Relaxed structures from a DFT study of the aqueous cleavage of the Si-H bond of Si(OSiH3)3-H (a cluster model of silicon's native oxide) by F⁻ with NH4⁺; 3 further explicit waters, its parts already together

They can include metastable forms and fragments. Learned potentials proposed many of the starting structures.

The reactants' complex (1 F, 20 H, 1 N, 6 O and 4 Si atoms, singlet), relaxed in B3LYP-D4 in a continuum of water:
32
pbc="F F F"
Si 0.064 -2.288 -2.289
O -0.141 -0.656 -2.418
Si 0.515 0.798 -2.108
O 1.993 0.665 -1.454
Si 2.968 0.295 -0.176
O -0.494 1.626 -1.129
Si -0.701 2.999 -0.24
H 0.65 1.526 -3.376
F 0.311 -0.96 0.581
N -2.237 -0.571 0.147
O -2.612 0.904 2.562
O 1.238 -3.255 1.371
O 0.085 0.51 2.708
H 1.425 -2.614 -1.812
H -0.128 -2.865 -3.642
H -0.959 -2.852 -1.383
H 3.121 -1.166 -0.023
H 2.476 0.919 1.071
H 4.297 0.874 -0.498
H 0.312 3.059 0.839
H -2.06 2.959 0.342
H -0.562 4.188 -1.115
H -2.778 -1.438 0.087
H -1.201 -0.781 0.278
H -2.555 -0.011 0.968
H -2.37 -0.029 -0.711
H -1.628 0.86 2.678
H -2.806 1.839 2.4
H 0.895 -2.376 1.049
H 2.017 -3.425 0.822
H 0.629 1.302 2.584
H 0.235 -0.037 1.886

The products' complex (1 F, 20 H, 1 N, 6 O and 4 Si atoms, singlet), relaxed in B3LYP-D4 in a continuum of water:
32
pbc="F F F"
Si 2.467 0.949 1.38
O 0.966 0.344 1.024
Si 0.233 0.178 -0.484
O 1.525 1.031 -1.281
Si 2.526 0.624 -2.505
O 0.514 -1.199 -1.388
Si -0.175 -2.689 -1.482
H -0.894 -0.151 -3.879
F -1.091 -0.652 0.314
N -1.141 0.663 2.947
O -2.173 -2 2.4
O -2.558 2.242 1.07
O -0.909 1.334 -0.931
H 2.631 0.75 2.842
H 2.574 2.399 1.093
H 3.545 0.212 0.68
H 1.792 0.35 -3.769
H 3.371 -0.557 -2.191
H 3.433 1.779 -2.744
H 0.567 -3.44 -2.524
H -0.063 -3.424 -0.197
H -1.603 -2.615 -1.877
H -1.574 -0.235 -4.21
H -1.768 1.286 2.387
H -0.939 1.078 3.861
H -0.269 0.533 2.398
H -0.518 2.054 -1.446
H -1.754 -1.718 1.561
H -2.027 1.925 0.298
H -3.465 1.955 0.887
H -1.589 -0.265 3.056
H -1.635 -2.743 2.711

An intermediate (1 F, 20 H, 1 N, 6 O and 4 Si atoms, singlet), relaxed in B3LYP-D4 in a continuum of water:
32
pbc="F F F"
Si 2.22 2.471 -0.91
O 0.891 1.7 -0.339
Si 0.75 0.283 0.725
O 2.401 0.256 0.983
Si 3.449 -0.737 1.768
O 0.158 -0.694 -0.492
Si -0.134 -0.524 -2.097
H -0.173 1.009 1.62
F 0.571 -1.113 1.845
N -1.076 -3.047 0.793
O -3.227 -1.641 -0.304
O -3.204 0.964 0.473
O -1.54 2.849 -0.622
H 1.748 3.516 -1.857
H 3.14 1.567 -1.647
H 2.989 3.146 0.168
H 3.366 -2.132 1.268
H 3.223 -0.73 3.235
H 4.814 -0.219 1.499
H -1.213 0.456 -2.365
H -0.567 -1.852 -2.599
H 1.084 -0.116 -2.84
H -1.883 -2.533 0.36
H -0.574 -3.565 0.064
H -0.427 -2.356 1.226
H -1.417 -3.709 1.498
H -4.095 1.342 0.428
H -3.291 -1.686 -1.27
H -2.613 1.648 0.064
H -3.198 -0.674 -0.086
H -1.546 3.642 -0.065
H -0.626 2.475 -0.526
